Relaxed surfaces of SrLaFeO4 (I4mm)

Miller indices refer to the conventional cell with roughly a = 3.9 Å, c = 12.6 Å. A slab's termination, or an adsorbate's site, needn't be the most stable one. Unless it was free, the lattice is the bulk crystal's, which may come from another functional.

A (110) slab (4 Fe, 4 La, 16 O and 4 Sr atoms), relaxed in r2SCAN+U with the first 12 atoms held:
28
Lattice="5.4933 0 0 -2.7467 6.3067 0 0 0 26.6278" pbc="T T F"
Fe 2.747 1.714 11.94
La 0 3.574 11.94
O 2.747 3.897 11.94
O 0 5.942 11.94
Sr 2.747 6.304 11.94
O 1.373 1.86 13.314
O 4.12 1.86 13.314
Fe 0 1.714 14.687
La 2.747 3.574 14.687
O 0 3.897 14.687
O 2.747 5.942 14.687
Sr 0 6.304 14.687
O 1.752 1.989 8.118
Fe 0.191 1.774 9.173
O 2.697 6.062 9.223
Sr 0.01 6.282 9.212
La 2.77 3.645 9.319
O -0.161 3.837 9.382
O 4.018 1.807 10.413
O 1.285 1.856 10.709
O 4.031 1.856 15.918
O 1.271 1.806 16.216
O 2.585 3.836 17.245
La 0.022 3.644 17.309
O -0.051 6.061 17.405
Sr 2.755 6.281 17.416
Fe 2.936 1.773 17.453
O 4.497 1.988 18.51

A (110) slab (4 Fe, 4 La, 16 O and 4 Sr atoms), relaxed in r2SCAN+U with the first 14 atoms held:
28
Lattice="5.4933 0 0 -2.7467 6.3067 0 0 0 25.2543" pbc="T T F"
O 1.373 1.86 10.567
O 4.12 1.86 10.567
Fe 2.747 1.714 11.94
La 0 3.574 11.94
O 2.747 3.897 11.94
O 0 5.942 11.94
Sr 2.747 6.304 11.94
O 1.373 1.86 13.314
O 4.12 1.86 13.314
Fe 0 1.714 14.687
La 2.747 3.574 14.687
O 0 3.897 14.687
O 2.747 5.942 14.687
Sr 0 6.304 14.687
O 1.359 1.96 8.04
O 4.135 1.96 8.04
Sr 2.747 0.061 9.09
Fe 0 1.823 9.122
La 2.747 3.586 9.222
O 2.747 6.03 9.344
O 0 3.905 9.542
O 1.309 1.859 16.153
O 4.185 1.859 16.153
La 0 3.648 17.185
O 2.747 3.854 17.259
Sr 2.747 6.222 17.284
O 0 5.991 17.435
Fe 2.747 1.686 17.489

A (101) slab (6 Fe, 6 La, 24 O and 6 Sr atoms), relaxed in r2SCAN+U with the first 14 atoms held:
42
Lattice="6.8788 0 0 2.1934 7.4531 0 0 0 26.1656" pbc="T T F"
Fe 7.353 1.886 11.532
Fe 8.45 5.612 11.532
O 1.157 3.709 11.576
O 2.254 7.436 11.576
O 2.476 1.297 12.175
O 3.573 5.023 12.175
Sr 4.683 0.647 12.883
Sr 5.78 4.374 12.883
O 6.939 2.008 13.432
O 8.036 5.734 13.432
La 2.18 3.409 13.936
La 3.277 7.135 13.936
O 4.351 2.77 14.633
O 5.448 6.496 14.633
O 2.187 3.406 7.682
O 3.284 7.133 7.682
Fe 1.944 1.453 7.958
Fe 3.04 5.18 7.958
O 3.489 0.999 8.901
O 4.585 4.725 8.901
Sr 5.766 0.328 9.276
Sr 6.863 4.054 9.276
O 0.957 1.744 9.549
O 2.054 5.47 9.549
La 3.309 3.076 10.357
La 4.405 6.803 10.357
O 5.468 2.44 10.885
O 6.565 6.167 10.885
O 5.796 0.319 15.21
O 6.893 4.046 15.21
Fe 6.191 2.227 15.295
Fe 7.288 5.954 15.295
O 1.415 1.609 15.655
O 2.512 5.335 15.655
Sr 3.536 0.984 16.788
Sr 4.633 4.71 16.788
O 6.043 2.27 17.254
O 7.14 5.997 17.254
La 1.118 3.72 17.445
La 2.215 7.447 17.445
O 3.07 3.146 17.845
O 4.167 6.872 17.845

A (001) slab (4 Fe, 4 La, 16 O and 4 Sr atoms), relaxed in r2SCAN+U with the first 8 atoms held:
28
Lattice="5.4939 0 0 0 5.4933 0 0 0 26.2085" pbc="T T F"
La 2.747 0 11.759
La 0 2.747 11.759
O 0 0 12.082
O 2.747 2.747 12.082
O 2.747 0 14.127
O 0 2.747 14.127
Sr 0 0 14.489
Sr 2.747 2.747 14.489
O 0 0 7.889
O 2.747 2.747 7.889
Sr 2.747 0 8.124
Sr 0 2.747 8.124
Fe 0 0 9.818
Fe 2.747 2.747 9.818
O 1.373 1.373 10.084
O 4.12 1.373 10.084
O 1.373 4.12 10.084
O 4.12 4.12 10.084
Fe 2.747 0 16.152
Fe 0 2.747 16.152
O 1.373 1.373 16.4
O 4.12 1.373 16.4
O 1.373 4.12 16.4
O 4.12 4.12 16.4
La 0 0 18.022
La 2.747 2.747 18.022
O 2.747 0 18.427
O 0 2.747 18.427

A (103) slab (8 Fe, 8 La, 32 O and 8 Sr atoms), relaxed in r2SCAN+U with the first 22 atoms held:
56
Lattice="7.7691 0 0 1.9429 8.5864 0 0 0 27.0528" pbc="T T F"
La 1.941 0.667 11.881
La 5.826 0.667 11.881
Fe 1.942 6.569 12.045
Fe 5.826 6.569 12.045
O 3.884 6.677 12.144
O 7.768 6.677 12.144
Sr 3.884 3.99 12.307
Sr 7.768 3.99 12.307
O 1.941 2.406 13.487
O 5.826 2.406 13.487
O 1.942 8.173 13.526
O 5.826 8.173 13.526
O 1.941 5.359 13.571
O 5.826 5.359 13.571
La 3.884 6.618 14.734
La 7.768 6.618 14.734
Fe 1.941 3.933 14.898
Fe 5.826 3.933 14.898
O 3.884 4.04 14.997
O 7.768 4.04 14.997
Sr 3.883 1.354 15.16
Sr 7.768 1.354 15.16
O 7.771 2.028 7.878
O 7.763 4.773 8.193
O 3.877 2.725 8.27
La 6.061 3.337 8.792
La 1.701 3.354 8.806
O 1.999 0.633 9.206
O 5.777 0.708 9.266
Fe 7.781 0.813 9.263
Fe 3.876 1.049 9.358
Sr 3.916 6.602 9.643
Sr 7.744 6.63 9.562
O 1.966 7.902 10.521
O 5.804 7.89 10.542
O 5.753 5.04 10.578
O 2.017 5.063 10.573
O 7.81 2.174 10.686
O 3.861 1.96 11.04
O 1.944 5.731 16.114
O 3.895 8.501 16.184
O 5.82 2.578 16.253
O 5.834 5.514 16.316
O 7.732 8.398 16.446
O 1.95 2.844 16.599
Fe 1.943 1.228 17.571
La 4.003 4.158 17.647
La 7.642 4.084 17.662
Fe 5.801 1.46 17.782
O 7.868 1.231 18.012
Sr 1.883 7.246 18.018
O 3.769 1.205 18.051
Sr 5.898 7.238 18.109
O 3.87 6.07 18.578
O 7.807 5.943 18.686
O 5.802 3.093 18.751

A (100) slab (12 Fe, 12 La, 48 O and 12 Sr atoms), relaxed in r2SCAN+U with the first 28 atoms held:
84
Lattice="7.7691 0 0 0 12.6134 0 0 0 25.3514" pbc="T T F"
Sr 0 0.003 11.705
Sr 3.885 0.003 11.705
O 0 2.41 11.705
O 3.885 2.41 11.705
O 1.943 4.447 11.705
O 5.827 4.447 11.705
Fe 0 4.593 11.705
Fe 3.885 4.593 11.705
O 0 6.671 11.705
O 3.885 6.671 11.705
La 0 9.039 11.705
La 3.885 9.039 11.705
O 1.943 10.753 11.705
O 5.827 10.753 11.705
O 1.943 0.365 13.647
O 5.827 0.365 13.647
La 1.943 2.733 13.647
La 5.827 2.733 13.647
O 0.001 4.447 13.647
O 3.885 4.447 13.647
Sr 1.943 6.309 13.647
Sr 5.827 6.309 13.647
O 1.943 8.716 13.647
O 5.827 8.716 13.647
O 0.001 10.753 13.647
O 3.885 10.753 13.647
Fe 1.943 10.9 13.647
Fe 5.827 10.9 13.647
O 1.942 10.516 7.616
O 5.826 10.516 7.616
O 1.942 4.527 7.733
O 5.827 4.527 7.733
Fe 0 4.726 7.862
Fe 3.885 4.726 7.862
Sr 0 0.011 7.977
Sr 3.884 0.011 7.977
O 0 6.747 8.025
O 3.885 6.747 8.025
La 0 8.972 7.989
La 3.884 8.972 7.989
O 0 2.321 8.258
O 3.885 2.321 8.258
O 1.942 0.221 9.593
O 5.827 0.221 9.593
La 1.942 2.75 9.605
La 5.827 2.75 9.605
O 0 10.722 9.719
O 3.884 10.722 9.719
Fe 1.942 10.845 9.717
Fe 5.827 10.845 9.717
O 0 4.573 9.759
O 3.885 4.573 9.759
Sr 1.943 6.295 9.774
Sr 5.827 6.295 9.774
O 1.942 8.727 9.769
O 5.826 8.727 9.769
O 0.001 2.42 15.582
O 3.886 2.42 15.582
O 1.943 4.416 15.632
O 5.828 4.416 15.632
Fe 0.001 4.538 15.634
Fe 3.886 4.538 15.634
O 1.943 10.879 15.593
O 5.828 10.879 15.593
Sr 0 12.602 15.578
Sr 3.885 12.602 15.578
La 0.001 9.056 15.746
La 3.885 9.056 15.746
O 0.001 6.528 15.759
O 3.886 6.528 15.759
O 1.943 8.628 17.093
O 5.828 8.628 17.093
O 1.943 0.44 17.327
O 5.828 0.44 17.327
La 1.943 2.665 17.363
La 5.828 2.665 17.363
Sr 1.943 6.318 17.375
Sr 5.828 6.318 17.375
Fe 1.943 11.033 17.489
Fe 5.828 11.033 17.489
O 0.001 10.834 17.619
O 3.886 10.834 17.619
O 0.002 4.209 17.735
O 3.886 4.209 17.735
